Relaxed surfaces of Mo3Te4 (R-3)

Miller indices refer to the conventional cell with roughly a = 10.2 Å, c = 11.7 Å. A slab's termination, or an adsorbate's site, needn't be the most stable one. Unless it was free, the lattice is the bulk crystal's, which may come from another functional.

A (10-11) slab with Cl added as an adsorbate (ClMo12Te16), relaxed in RPBE with the first 14 atoms held:
29
Lattice="7.2923 0 0 -0.2697 7.2873 0 0 0 27.4257" pbc="T T F"
Te 5.001 2.481 6.057
Te 1.324 1.284 6.714
Mo 2.705 3.603 7.055
Te 4.017 6.044 7.096
Te 0.399 4.912 7.846
Mo 3.647 1.391 8.258
Mo 5.028 3.757 8.511
Mo 1.389 2.588 9.151
Mo 2.748 4.982 9.393
Te 6.01 1.46 9.733
Te 2.381 0.332 10.516
Mo 3.694 2.782 10.666
Te 5.073 5.167 10.866
Te 1.295 3.952 11.552
Te 4.554 2.259 13.397
Te 0.783 1.067 14.056
Mo 2.159 3.443 14.316
Te 3.482 5.886 14.424
Te -0.132 4.792 15.187
Mo 3.08 1.219 15.568
Mo 4.487 3.612 15.789
Mo 0.846 2.457 16.444
Mo 2.208 4.864 16.725
Te 5.45 1.305 17.084
Te 1.893 0.184 17.849
Mo 3.152 2.696 18.017
Te 4.626 5.05 18.08
Te 0.71 3.822 18.795
Cl 3.673 2.46 20.342
